Relaxed point defects in AlSi2O6 (P-1)

Each is one defect in a periodic cell, named by the atoms that it adds and removes. Nearby atoms may have rearranged, and its site needn't be the most stable one. Unless it was free, the lattice is the bulk crystal's, which may come from another functional.

One interstitial Na atom (Al8NaO48Si16, charge -2, atomic moments summing to 0.8 μB), loosely relaxed in r2SCAN+rVV10:
73
Lattice="-0.8657 -4.7554 9.1151 -10.4278 -0.0168 0.0526 -5.1949 -9.0594 0.014" pbc="T T T"
Al -6.687 -3.906 0.039
O -10.209 -9.401 0.705
O -12.822 -4.878 0.725
O -15.375 -9.503 1.019
O -9.656 -6.758 1.043
O -4.969 -4.052 1.038
O -1.822 -2.231 1.034
O -12.78 -8.611 1.095
O -7.523 -8.55 1.088
O -4.457 -6.789 1.084
O -10.109 -3.974 1.114
O -7.129 -2.271 1.108
O -7.546 -5.002 1.228
Si -9.892 -6.853 2.631
Si -4.757 -3.883 2.626
Si -2.065 -2.322 2.632
Si -12.57 -8.437 2.694
Si -7.342 -8.417 2.686
Si -4.662 -6.877 2.68
Si -9.961 -3.869 2.714
Si -7.299 -2.342 2.707
O -11.322 -7.469 3.041
O -3.514 -2.932 3.004
O -6.122 -7.434 3.118
O -8.71 -2.961 3.198
O -12.322 -9.909 3.326
O -7.152 -9.897 3.295
O -8.684 -7.726 3.296
O -9.746 -5.373 3.308
O -4.585 -5.368 3.285
O -11.334 -3.271 3.332
O -6.113 -3.283 3.318
O -13.909 -7.799 3.357
Na -7.329 -5.366 3.53
O -10.394 -10.576 5.83
O -5.156 -10.558 5.838
O -6.698 -8.45 5.836
O -7.779 -6.04 5.823
O -2.6 -6.034 5.797
O -4.169 -3.908 5.84
O -11.974 -8.458 5.866
O -9.313 -3.93 5.858
O -7.751 -10.908 5.971
O -10.404 -6.342 6.01
O -5.2 -6.326 6.101
O -12.966 -10.889 6.154
Si -9.187 -11.457 6.449
Si -6.544 -9.949 6.438
Si -14.413 -11.499 6.52
Si -11.709 -9.926 6.515
Si -11.826 -6.958 6.454
Si -6.621 -6.987 6.516
Si -9.164 -5.428 6.46
Si -3.93 -5.385 6.458
O -6.379 -9.849 8.049
O -8.93 -8.847 8.049
O -14.652 -11.6 8.123
O -9.348 -11.556 8.058
O -11.516 -9.763 8.112
O -6.852 -7.058 8.104
O -12.021 -7.023 8.063
O -8.981 -5.291 8.061
O -3.724 -5.229 8.061
O -1.13 -4.294 8.154
O -3.667 -8.929 8.442
O -6.298 -4.411 8.463
Al -9.82 -12.946 9.118
Al -4.934 -10.125 9.106
Al -12.404 -8.456 9.136
Al -7.541 -5.642 9.135
Al -2.134 -5.486 9.095
Al -15.222 -13.099 9.161
Al -9.795 -9.944 9.152

One interstitial Li atom (Al8LiO48Si16, charge -3), loosely relaxed in r2SCAN+rVV10:
73
Lattice="-0.8657 -4.7554 9.1151 -10.4278 -0.0168 0.0526 -5.1949 -9.0594 0.014" pbc="T T T"
Al -11.882 -3.912 0.057
O -15.409 -9.423 0.739
O -7.597 -4.867 0.705
O -4.44 -6.762 1.013
O -7.557 -8.619 1.068
O -12.703 -8.51 1.106
O -9.694 -6.802 1.109
O -10.17 -4.08 1.07
O -4.884 -3.978 1.094
O -1.89 -2.284 1.092
O -7.028 -2.232 1.052
O -10.167 -9.474 1.205
O -12.75 -5.032 1.253
Si -4.669 -6.87 2.602
Si -7.261 -2.312 2.644
Si -7.356 -8.453 2.66
Si -12.511 -8.417 2.7
Si -9.858 -6.902 2.705
Si -9.941 -3.912 2.657
Si -4.738 -3.86 2.693
Si -2.067 -2.357 2.691
O -6.104 -7.473 3.017
Li -12.651 -5.414 3.045
O -8.728 -2.911 3.023
O -11.358 -7.355 3.166
O -3.48 -2.969 3.178
O -12.353 -9.895 3.327
O -7.072 -9.923 3.306
O -13.883 -7.754 3.307
O -8.684 -7.81 3.343
O -9.688 -5.386 3.298
O -4.467 -5.376 3.257
O -11.332 -3.363 3.338
O -6.121 -3.277 3.303
O -5.189 -10.591 5.815
O -7.81 -6.076 5.833
O -2.56 -6.036 5.819
O -4.068 -3.925 5.84
O -10.368 -10.583 5.876
O -11.882 -8.455 5.875
O -6.737 -8.449 5.863
O -5.164 -6.354 5.949
O -9.349 -3.923 5.871
O -12.98 -10.879 5.99
O -7.763 -10.867 6.146
O -10.395 -6.327 6.156
Si -6.582 -6.936 6.45
Si -3.95 -5.422 6.449
Si -14.391 -11.474 6.48
Si -9.202 -11.508 6.526
Si -11.749 -9.96 6.471
Si -6.496 -9.921 6.504
Si -11.824 -6.983 6.548
Si -9.113 -5.397 6.514
O -3.713 -8.835 8.034
O -6.311 -4.336 7.988
O -14.562 -11.562 8.088
O -9.421 -11.595 8.122
O -11.589 -9.855 8.082
O -6.292 -9.762 8.102
O -12.053 -7.08 8.142
O -6.746 -7.027 8.056
O -3.769 -5.33 8.052
O -8.918 -5.241 8.11
O -1.069 -4.418 8.448
O -8.871 -8.943 8.48
Al -10.145 -13.185 9.146
Al -15.005 -12.977 9.144
Al -10.131 -10.164 9.135
Al -4.587 -9.94 9.114
Al -7.188 -8.425 9.124
Al -2.331 -5.631 9.12
Al -7.186 -5.408 9.128

One interstitial Li atom (Al8LiO48Si16, charge -2, atomic moments summing to 0.8 μB), relaxed in r2SCAN+rVV10:
73
Lattice="-0.8657 -4.7554 9.1151 -10.4278 -0.0168 0.0526 -5.1949 -9.0594 0.014" pbc="T T T"
Al -11.881 -3.914 0.063
O -15.412 -9.42 0.739
O -7.597 -4.871 0.708
O -10.15 -9.496 1.004
O -4.431 -6.762 1.026
O -12.725 -8.566 1.124
O -7.552 -8.616 1.076
O -9.654 -6.804 1.116
O -10.173 -4.076 1.076
O -4.884 -3.983 1.097
O -1.895 -2.278 1.088
O -7.021 -2.245 1.07
O -12.745 -5.029 1.26
Si -4.67 -6.859 2.615
Si -12.541 -8.427 2.722
Si -7.349 -8.442 2.676
Si -9.86 -6.888 2.714
Si -9.955 -3.903 2.666
Si -4.736 -3.866 2.698
Si -7.267 -2.333 2.668
Si -2.072 -2.348 2.689
O -6.119 -7.441 3.022
O -8.739 -2.906 3.034
O -11.362 -7.373 3.129
Li -12.607 -5.404 3.06
O -3.505 -2.926 3.164
O -12.313 -9.906 3.327
O -7.061 -9.914 3.302
O -13.907 -7.776 3.323
O -8.708 -7.835 3.336
O -9.712 -5.381 3.311
O -4.446 -5.373 3.273
O -11.349 -3.363 3.341
O -6.128 -3.301 3.311
O -5.17 -10.579 5.815
O -6.738 -8.452 5.849
O -7.795 -6.049 5.832
O -2.551 -6.033 5.796
O -4.097 -3.918 5.835
O -10.359 -10.567 5.871
O -11.901 -8.462 5.863
O -9.363 -3.924 5.875
O -12.956 -10.915 6.007
O -5.173 -6.335 5.985
O -7.745 -10.878 6.134
O -10.391 -6.348 6.14
Si -6.591 -6.951 6.437
Si -3.928 -5.418 6.426
Si -14.388 -11.474 6.484
Si -9.19 -11.493 6.5
Si -11.746 -9.957 6.47
Si -6.484 -9.923 6.495
Si -11.825 -6.992 6.534
Si -9.127 -5.403 6.492
O -3.707 -8.848 8.04
O -6.787 -7.021 8.047
O -3.753 -5.283 8.033
O -14.553 -11.57 8.095
O -9.424 -11.593 8.104
O -11.582 -9.857 8.083
O -6.29 -9.761 8.094
O -12.058 -7.074 8.128
O -8.923 -5.245 8.097
O -6.335 -4.303 8.188
O -1.072 -4.411 8.445
O -8.87 -8.938 8.479
Al -9.995 -13.098 9.138
Al -10.134 -10.141 9.14
Al -4.581 -9.947 9.125
Al -7.179 -8.452 9.119
Al -2.317 -5.644 9.11
Al -7.332 -5.498 9.129
Al -15.022 -12.968 9.151

One interstitial Li atom (Al8LiO48Si16, atomic moments summing to 0.8 μB), loosely relaxed in r2SCAN+rVV10:
73
Lattice="-0.8657 -4.7554 9.1151 -10.4278 -0.0168 0.0526 -5.1949 -9.0594 0.014" pbc="T T T"
Al -3.858 -5.266 0.033
Al -6.284 -3.695 0.03
Al -1.495 -0.91 0.009
Li -11.745 -6.757 0.139
Al -11.751 -3.817 0.072
O -10.276 -9.311 0.688
O -7.557 -4.878 0.704
O -10.268 -0.387 0.718
O -12.645 -5.19 0.922
O -12.766 -8.556 1.115
O -7.579 -8.645 1.11
O -9.694 -6.771 1.097
O -4.444 -6.769 1.054
O -10.158 -4.058 1.097
O -4.847 -4.012 1.124
O -6.996 -2.266 1.113
O -1.913 -2.316 1.107
Si -7.359 -8.444 2.721
Si -9.885 -6.869 2.735
Si -4.682 -6.863 2.668
Si -9.96 -3.899 2.714
Si -7.262 -2.354 2.725
Si -2.066 -2.358 2.736
Si -12.584 -8.429 2.755
Si -4.726 -3.895 2.754
O -6.149 -7.43 3.029
O -11.357 -7.432 3.076
O -8.728 -2.917 3.064
O -3.512 -2.918 3.165
O -12.299 -9.911 3.325
O -7.074 -9.914 3.324
O -13.971 -7.855 3.341
O -8.743 -7.847 3.316
O -9.687 -5.381 3.321
O -4.503 -5.393 3.317
O -6.116 -3.308 3.341
O -11.314 -3.309 3.367
O -10.317 -10.498 5.849
O -5.111 -10.515 5.843
O -7.817 -6.016 5.835
O -2.581 -6.015 5.829
O -4.168 -3.89 5.839
O -12.005 -8.481 5.882
O -6.772 -8.444 5.856
O -9.436 -3.936 5.858
O -5.199 -6.329 6.03
O -12.909 -11 6.076
O -7.694 -10.914 6.123
O -10.414 -6.409 6.123
Si -11.725 -9.965 6.448
Si -6.631 -6.94 6.424
Si -9.189 -5.42 6.448
Si -3.951 -5.389 6.406
Si -14.392 -11.507 6.467
Si -9.168 -11.461 6.456
Si -6.474 -9.914 6.471
Si -11.868 -6.994 6.506
O -3.798 -5.236 8.035
O -14.535 -11.611 8.103
O -9.415 -11.54 8.076
O -11.566 -9.884 8.086
O -6.267 -9.737 8.082
O -12.104 -7.087 8.118
O -6.827 -6.988 8.052
O -8.998 -5.249 8.071
O -3.686 -8.9 8.167
O -11.592 -13.295 8.506
O -8.834 -8.906 8.484
O -1.14 -4.421 8.452
Al -9.819 -12.973 9.12
Al -7.558 -5.613 9.122
Al -15.118 -12.989 9.165
Al -10.086 -10.075 9.153

One interstitial Mg atom (Al8MgO48Si16, atomic moments summing to 1.7 μB), relaxed in r2SCAN+rVV10:
73
Lattice="-0.8657 -4.7554 9.1151 -10.4278 -0.0168 0.0526 -5.1949 -9.0594 0.014" pbc="T T T"
Al -9.197 -5.348 0.041
Al -3.893 -5.247 0.054
Al -11.755 -3.78 0.092
O -7.557 -4.858 0.711
O -10.278 -0.389 0.728
O -12.632 -5.219 0.909
O -10.197 -9.437 0.978
O -4.453 -6.767 1.033
O -7.608 -8.618 1.064
O -12.707 -8.41 1.115
O -9.841 -6.748 1.098
O -10.159 -4.046 1.072
O -4.846 -3.99 1.122
O -1.935 -2.309 1.104
O -7.001 -2.222 1.068
Si -7.39 -8.423 2.671
Si -4.706 -6.851 2.651
Si -9.955 -3.87 2.692
Si -7.263 -2.313 2.676
Si -2.079 -2.338 2.735
Si -12.585 -8.38 2.773
Si -9.918 -6.841 2.754
Si -4.735 -3.873 2.754
O -6.172 -7.418 2.995
O -8.726 -2.885 3.027
O -11.382 -7.38 3.169
O -3.507 -2.926 3.18
O -12.326 -9.877 3.3
O -7.105 -9.887 3.299
O -13.998 -7.841 3.332
O -8.751 -7.804 3.29
O -4.528 -5.38 3.297
O -9.681 -5.346 3.306
O -11.307 -3.276 3.348
O -6.125 -3.266 3.315
O -2.554 -6.029 5.831
O -4.153 -3.918 5.85
O -5.126 -10.553 5.869
O -10.306 -10.533 5.88
O -11.975 -8.495 5.912
O -6.771 -8.469 5.861
O -7.8 -6.036 5.851
O -9.426 -3.967 5.892
O -12.922 -10.991 6.043
O -5.172 -6.373 5.965
O -7.704 -10.938 6.165
O -10.38 -6.429 6.172
Si -11.718 -9.992 6.439
Si -6.6 -6.959 6.411
Si -3.944 -5.425 6.391
Si -14.385 -11.531 6.457
Si -9.17 -11.505 6.509
Si -6.487 -9.933 6.489
Si -11.844 -7 6.523
Si -9.151 -5.443 6.506
O -6.744 -6.988 8.042
O -3.835 -5.307 8.024
O -14.462 -11.625 8.114
O -9.423 -11.59 8.127
O -11.596 -9.963 8.097
O -6.268 -9.738 8.096
O -12.107 -7.092 8.13
O -8.949 -5.267 8.126
O -3.679 -8.918 8.184
O -11.671 -13.155 8.303
O -1.123 -4.438 8.434
O -8.83 -8.924 8.47
Al -9.982 -13.11 9.105
Al -7.157 -8.411 9.141
Al -2.389 -5.641 9.12
Al -7.353 -5.534 9.106
Al -15.106 -13.026 9.172
Mg -12.585 -11.564 9.162

One interstitial Mg atom (Al8MgO48Si16, charge -2), relaxed in r2SCAN+rVV10:
73
Lattice="-0.8657 -4.7554 9.1151 -10.4278 -0.0168 0.0526 -5.1949 -9.0594 0.014" pbc="T T T"
Al -3.742 -5.17 0.018
Al -6.267 -3.662 0.044
Al -1.525 -0.914 0.025
Al -9.241 -8.468 0.06
Al -14.211 -8.273 0.078
Mg -11.708 -6.825 0.069
Al -9.203 -5.379 0.06
Al -11.894 -3.874 0.06
Al -6.325 -0.723 0.057
O -7.555 -4.869 0.732
O -10.266 -0.396 0.75
O -4.437 -6.768 1.022
O -12.588 -5.293 1.021
O -10.115 -9.578 1.144
O -7.585 -8.615 1.057
O -12.682 -8.396 1.148
O -9.85 -6.768 1.132
O -10.164 -4.067 1.06
O -4.817 -3.976 1.129
O -1.952 -2.331 1.116
O -7.016 -2.234 1.059
Si -4.686 -6.845 2.627
Si -7.378 -8.433 2.655
Si -9.962 -3.887 2.665
Si -2.082 -2.351 2.736
Si -7.26 -2.316 2.658
Si -12.562 -8.382 2.792
Si -9.912 -6.862 2.775
Si -4.722 -3.866 2.75
O -6.135 -7.458 2.991
O -8.709 -2.93 3.019
O -3.476 -2.973 3.233
O -12.386 -9.892 3.318
O -7.116 -9.897 3.303
O -13.968 -7.807 3.346
O -8.699 -7.768 3.314
O -11.341 -7.436 3.252
O -9.705 -5.355 3.318
O -4.568 -5.379 3.299
O -6.107 -3.246 3.316
O -11.281 -3.253 3.353
O -10.322 -10.602 5.907
O -5.164 -10.625 5.88
O -11.891 -8.51 5.929
O -6.737 -8.49 5.893
O -5.18 -6.358 5.949
O -7.805 -6.09 5.884
O -2.55 -6.081 5.866
O -9.378 -3.988 5.921
O -4.091 -3.948 5.885
O -12.949 -10.958 6.002
O -7.728 -10.923 6.207
O -10.376 -6.411 6.22
Si -6.576 -6.978 6.446
Si -3.936 -5.462 6.431
Si -14.374 -11.538 6.478
Si -11.723 -10.018 6.462
Si -6.48 -9.954 6.542
Si -9.174 -11.542 6.572
Si -11.825 -7.027 6.578
Si -9.123 -5.454 6.573
O -3.736 -8.817 8.044
O -14.436 -11.632 8.122
O -11.604 -10.002 8.107
O -6.267 -9.773 8.138
O -6.706 -7 8.067
O -3.841 -5.354 8.053
O -11.693 -13.112 8.234
O -9.418 -11.622 8.178
O -12.072 -7.113 8.175
O -8.922 -5.278 8.179
O -8.818 -8.954 8.487
O -1.102 -4.465 8.453

One interstitial Mg atom (Al8MgO48Si16, charge -1, atomic moments summing to 0.8 μB), loosely relaxed in r2SCAN+rVV10:
73
Lattice="-0.8657 -4.7554 9.1151 -10.4278 -0.0168 0.0526 -5.1949 -9.0594 0.014" pbc="T T T"
Al -9.187 -8.426 0.036
Al -3.808 -5.214 0.05
Al -6.275 -3.664 0.043
Al -1.52 -0.907 0.025
Al -6.39 -0.75 0.032
Al -14.219 -8.277 0.075
Mg -11.707 -6.826 0.065
Al -9.196 -5.375 0.059
Al -11.822 -3.839 0.092
O -7.551 -4.87 0.731
O -10.268 -0.397 0.749
O -4.437 -6.767 1.032
O -12.601 -5.272 0.98
O -10.147 -9.523 1.1
O -7.594 -8.626 1.067
O -12.685 -8.405 1.14
O -9.845 -6.769 1.126
O -10.163 -4.067 1.072
O -4.82 -3.984 1.132
O -1.944 -2.331 1.119
O -7.004 -2.233 1.068
Si -4.69 -6.853 2.644
Si -7.378 -8.435 2.668
Si -9.955 -3.888 2.685
Si -2.076 -2.351 2.746
Si -7.258 -2.32 2.67
Si -12.567 -8.388 2.791
Si -9.91 -6.862 2.775
Si -4.724 -3.873 2.761
O -6.144 -7.45 2.995
O -8.711 -2.923 3.025
O -11.352 -7.422 3.226
O -3.484 -2.96 3.219
O -12.364 -9.893 3.317
O -7.109 -9.899 3.308
O -13.973 -7.822 3.345
O -8.712 -7.786 3.313
O -9.694 -5.359 3.32
O -4.55 -5.385 3.304
O -6.109 -3.257 3.321
O -11.286 -3.268 3.358
O -10.312 -10.585 5.906
O -5.144 -10.6 5.884
O -11.918 -8.509 5.933
O -6.747 -8.488 5.887
O -7.8 -6.075 5.878
O -2.549 -6.07 5.861
O -9.392 -3.985 5.917
O -4.109 -3.944 5.879
O -12.935 -10.974 6.027
O -5.172 -6.373 5.963
O -7.714 -10.935 6.203
O -10.375 -6.421 6.213
Si -6.583 -6.977 6.437
Si -3.935 -5.455 6.422
Si -14.375 -11.541 6.475
Si -11.715 -10.014 6.459
Si -6.479 -9.951 6.528
Si -9.167 -11.535 6.555
Si -11.828 -7.022 6.564
Si -9.131 -5.455 6.553
O -14.442 -11.633 8.126
O -11.597 -9.994 8.111
O -6.257 -9.759 8.128
O -3.699 -8.878 8.111
O -6.713 -7 8.064
O -3.838 -5.347 8.05
O -9.418 -11.621 8.167
O -12.087 -7.114 8.166
O -8.924 -5.278 8.165
O -11.682 -13.132 8.264
O -8.82 -8.95 8.486
O -1.107 -4.46 8.452

One interstitial Mg atom (Al8MgO48Si16, charge +1, atomic moments summing to 0.8 μB), loosely relaxed in r2SCAN+rVV10:
73
Lattice="-0.8657 -4.7554 9.1151 -10.4278 -0.0168 0.0526 -5.1949 -9.0594 0.014" pbc="T T T"
Al -14.24 -8.307 0.06
Al -9.158 -5.378 0.052
Al -4.083 -5.364 0.064
Al -11.544 -3.674 0.102
O -7.527 -4.875 0.699
O -10.283 -0.41 0.715
O -12.685 -5.12 0.75
O -10.207 -9.435 0.968
O -7.619 -8.627 1.071
O -12.707 -8.388 1.108
O -4.48 -6.813 1.069
O -9.863 -6.744 1.097
O -10.095 -4.053 1.116
O -4.878 -4.043 1.116
O -1.86 -2.31 1.102
O -7.008 -2.216 1.07
Si -7.414 -8.443 2.685
Si -4.733 -6.886 2.697
Si -9.91 -3.875 2.748
Si -2.052 -2.354 2.736
Si -7.24 -2.302 2.686
Si -12.59 -8.375 2.774
Si -9.927 -6.845 2.76
Si -4.734 -3.894 2.752
O -6.209 -7.425 3.022
O -3.483 -2.961 3.131
O -8.699 -2.871 3.071
O -11.42 -7.325 3.153
O -12.29 -9.863 3.299
O -7.101 -9.905 3.307
O -14.016 -7.879 3.346
O -8.792 -7.846 3.289
O -9.64 -5.362 3.327
O -4.521 -5.401 3.298
O -6.105 -3.263 3.316
O -11.289 -3.3 3.359
O -6.807 -8.452 5.828
O -7.799 -6.005 5.832
O -2.561 -6.004 5.797
O -4.177 -3.909 5.835
O -10.297 -10.506 5.891
O -5.107 -10.503 5.863
O -12.008 -8.484 5.91
O -9.447 -3.946 5.89
O -5.17 -6.385 5.958
O -12.916 -10.987 6.13
O -7.696 -10.953 6.148
O -10.379 -6.42 6.145
Si -11.704 -9.968 6.447
Si -6.504 -9.914 6.437
Si -6.614 -6.946 6.389
Si -3.955 -5.416 6.371
Si -14.403 -11.518 6.461
Si -9.17 -11.504 6.5
Si -11.849 -6.972 6.473
Si -9.155 -5.429 6.488
O -6.757 -6.982 8.024
O -3.839 -5.306 8.009
O -14.526 -11.61 8.13
O -9.421 -11.596 8.121
O -11.568 -9.9 8.118
O -6.283 -9.704 8.05
O -12.116 -7.058 8.088
O -8.953 -5.258 8.112
O -11.668 -13.164 8.282
O -1.129 -4.429 8.437
O -3.568 -9.093 8.527
O -8.832 -8.931 8.47
Al -9.986 -13.119 9.096
Mg -12.57 -11.587 9.094
Al -7.18 -8.381 9.133
Al -2.404 -5.61 9.114
Al -7.356 -5.534 9.092

One interstitial Mg atom (Al18MgO108Si36, charge +2), relaxed in r2SCAN+rVV10:
163
Lattice="1.7507 -9.2767 9.0958 3.5013 -8.8168 -9.1467 13.0443 -4.5045 -0.0719" pbc="T T T"
O 3.675 -9.215 -8.479
O 14.171 -12.913 -8.109
O 12.111 -11.07 -8.106
Si 9.176 -12.724 -6.468
Si 14.362 -12.731 -6.49
Si 6.669 -11.155 -6.473
Si 11.86 -11.168 -6.489
Si 6.549 -8.156 -6.438
O 15.571 -11.708 -6.176
O 5.194 -11.682 -6.129
O 10.388 -11.715 -6.135
O 14.672 -14.199 -5.893
O 7.803 -12.118 -5.857
O 12.988 -12.144 -5.875
O 12.03 -9.671 -5.887
O 6.867 -9.638 -5.923
O 5.141 -7.637 -5.868
O 12.351 -17.202 -3.381
O 11.424 -14.736 -3.363
O 14.938 -12.679 -3.409
O 8.763 -10.255 -3.374
O 3.577 -10.229 -3.355
O 13.956 -10.229 -3.417
O 7.118 -8.175 -3.376
O 12.265 -8.19 -3.389
O 6.13 -5.729 -3.376
O 6.199 -14.773 -3.298
O 4.534 -12.702 -3.343
O 9.698 -12.735 -3.307
O 8.826 -15.273 -3.084
O 14.039 -15.17 -3.126
O 6.178 -10.658 -3.095
O 11.371 -10.691 -3.102
O 3.532 -6.115 -3.106
O 8.737 -6.109 -3.137
Si 7.325 -15.779 -2.768
Si 12.577 -15.718 -2.788
Si 10.016 -14.218 -2.792
Si 15.248 -14.146 -2.812
Si 9.896 -11.218 -2.758
Si 15.113 -11.183 -2.817
Si 12.579 -9.662 -2.789
Si 7.389 -9.648 -2.763
Si 7.279 -6.683 -2.759
Si 12.458 -6.706 -2.776
Si 4.76 -5.135 -2.761
Si 4.79 -14.178 -2.75
Si 4.705 -11.205 -2.741
O 14.892 -20.338 -1.199
O 12.789 -18.538 -1.201
O 12.321 -15.796 -1.156
O 15.439 -13.964 -1.193
O 14.897 -11.252 -1.194
O 12.792 -9.478 -1.175
O 12.218 -6.777 -1.16
O 10.144 -4.958 -1.169
O 7.235 -15.874 -1.092
O 10.148 -14.18 -1.11
O 5.001 -14.011 -1.126
O 4.454 -11.303 -1.125
O 9.637 -11.323 -1.141
O 7.59 -9.474 -1.146
O 7.041 -6.768 -1.142
O 4.956 -4.953 -1.143
O 15.461 -17.711 -0.766
O 10.142 -17.523 -0.798
O 12.89 -13.158 -0.751
O 5.037 -8.682 -0.696
O 10.238 -8.708 -0.723
O 2.395 -4.103 -0.682
O 7.591 -4.129 -0.707
O 7.724 -13.364 -0.624
Al 9.003 -18.977 -0.128
Al 14.242 -18.939 -0.106
Al 6.616 -17.305 -0.057
Al 11.976 -17.257 -0.144
Mg 9.157 -15.824 -0.068
Al 11.7 -14.345 -0.077
Al 14.572 -12.676 -0.094
Al 14.22 -9.85 -0.097
Al 11.889 -8.211 -0.059
Al 11.536 -5.385 -0.061
Al 9.264 -3.681 -0.063
Al 6.339 -14.392 0.009
Al 4.073 -12.71 -0.029
Al 9.313 -12.672 -0.007
Al 3.802 -9.874 -0.021
Al 8.986 -9.867 -0.038
Al 6.69 -8.195 -0.041
Al 6.375 -5.36 -0.044
Al 4.079 -3.688 -0.046
O 10.591 -18.285 0.49
O 15.898 -18.443 0.559
O 13.327 -13.899 0.58
O 10.67 -9.452 0.598
O 5.474 -9.427 0.623
O 8.028 -4.874 0.611
O 2.828 -4.847 0.639
O 8.173 -14.126 0.664
O 13.314 -17.639 0.992
O 8.168 -17.472 0.976
O 5.995 -15.854 1.021
O 11.081 -15.776 0.957
O 10.755 -13.087 1.008
O 8.6 -11.329 1.049
O 13.891 -11.283 1.005
O 13.317 -8.583 1.02
O 11.211 -6.809 1.038
O 5.525 -13.111 1.067
O 3.424 -11.31 1.065
O 2.921 -8.598 1.085
O 8.108 -8.602 1.059
O 6.023 -6.787 1.058
O 5.475 -4.081 1.062
O 3.428 -2.233 1.057
Si 13.525 -17.472 2.615
Si 10.992 -15.87 2.634
Si 10.957 -12.895 2.641
Si 13.65 -11.355 2.621
Si 13.53 -8.399 2.634
Si 5.74 -15.932 2.653
Si 5.692 -12.95 2.701
Si 3.166 -11.4 2.679
Si 8.388 -11.396 2.68
Si 3.1 -8.432 2.706
Si 8.304 -8.421 2.678
Si 5.785 -6.873 2.675
Si 10.995 -6.878 2.661
O 14.733 -16.462 2.94
O 9.49 -16.377 2.949
O 6.93 -11.977 3.034
O 12.166 -11.895 2.963
O 9.532 -7.442 3.024
O 4.326 -7.446 3.053
O 12.117 -16.877 3.164
O 5.965 -14.448 3.246
O 11.248 -14.389 3.198
O 9.558 -12.359 3.243
O 14.768 -12.341 3.24
O 13.843 -9.871 3.234
O 4.306 -12.374 3.29
O 3.348 -9.918 3.299
O 8.571 -9.908 3.27
O 6.933 -7.827 3.293
O 12.152 -7.831 3.261
O 5.946 -5.381 3.291
O 13.091 -14.998 5.7
O 6.243 -12.925 5.742
O 11.466 -12.914 5.713
O 10.508 -10.458 5.722
O 5.256 -10.474 5.768
O 3.567 -8.443 5.814
O 2.648 -10.938 6.049
O 7.884 -10.857 5.978
O 13.126 -10.875 5.999
Si 11.715 -14.401 6.306
Si 6.427 -11.437 6.332
Si 11.649 -11.432 6.333
Si 9.122 -9.883 6.311
Si 3.857 -9.938 6.37
O 6.215 -11.502 7.963
O 4.06 -9.746 8.004
O 14.532 -13.438 8.361

One interstitial N atom (Al8NO48Si16, charge -1), loosely relaxed in r2SCAN+rVV10:
73
Lattice="-0.8657 -4.7554 9.1151 -10.4278 -0.0168 0.0526 -5.1949 -9.0594 0.014" pbc="T T T"
Al -1.412 -0.774 0.008
Al -9.027 -8.271 0.121
Al -14.026 -8.193 0.063
Al -6.528 -0.876 0.169
O -11.862 -6.266 0.628
O -15.353 -9.403 0.742
O -7.666 -4.879 0.702
O -4.963 -0.379 0.697
O -7.491 -8.584 1.125
O -4.175 -6.752 1.118
O -5.003 -4.185 1.132
O -10.293 -4.143 1.132
O -1.793 -2.225 1.088
O -9.477 -6.808 1.204
O -6.968 -2.348 1.18
O -12.816 -8.914 1.337
Si -7.265 -8.407 2.73
Si -4.502 -6.895 2.72
Si -10.046 -3.955 2.739
Si -4.761 -3.955 2.733
Si -2.091 -2.317 2.685
Si -9.811 -6.931 2.787
Si -7.28 -2.459 2.777
Si -12.496 -8.597 2.892
O -5.977 -7.476 3.012
O -8.779 -2.996 3.039
O -3.562 -2.907 3.001
O -11.211 -7.65 3.133
O -7.093 -9.903 3.336
O -4.377 -5.405 3.347
O -8.572 -7.751 3.424
O -9.817 -5.422 3.379
O -6.158 -3.459 3.388
O -11.394 -3.317 3.369
O -12.294 -10.078 3.527
O -13.825 -7.864 3.469
O -5.303 -10.479 5.651
O -10.489 -10.556 5.794
O -6.832 -8.36 5.793
O -11.983 -8.348 5.787
O -7.718 -5.898 5.835
O -2.513 -5.883 5.784
O -9.375 -3.865 5.819
O -4.227 -3.88 5.803
O -7.882 -10.815 6.077
O -13.13 -10.727 6.129
O -5.123 -6.362 6.106
O -10.316 -6.321 6.163
Si -14.57 -11.4 6.381
Si -6.62 -9.859 6.367
Si -11.81 -9.845 6.396
Si -11.802 -6.878 6.449
Si -6.606 -6.899 6.447
Si -3.906 -5.344 6.412
Si -9.315 -11.453 6.451
Si -9.084 -5.318 6.481
O -15.008 -11.503 7.929
O -6.406 -9.663 7.982
O -11.51 -9.606 7.976
O -12.101 -6.968 8.05
O -3.726 -5.141 8.02
O -9.525 -11.559 8.065
O -6.861 -6.998 8.057
O -8.838 -5.174 8.092
O -12.016 -12.459 8.274
O -6.204 -13.413 8.492
O -8.961 -8.871 8.519
O -3.655 -9.003 8.683
N -12.964 -11.999 9.019
Al -4.943 -10.067 9.032
Al -7.267 -8.456 9.141
Al -12.526 -8.421 9.078
Al -10.194 -10.142 9.15
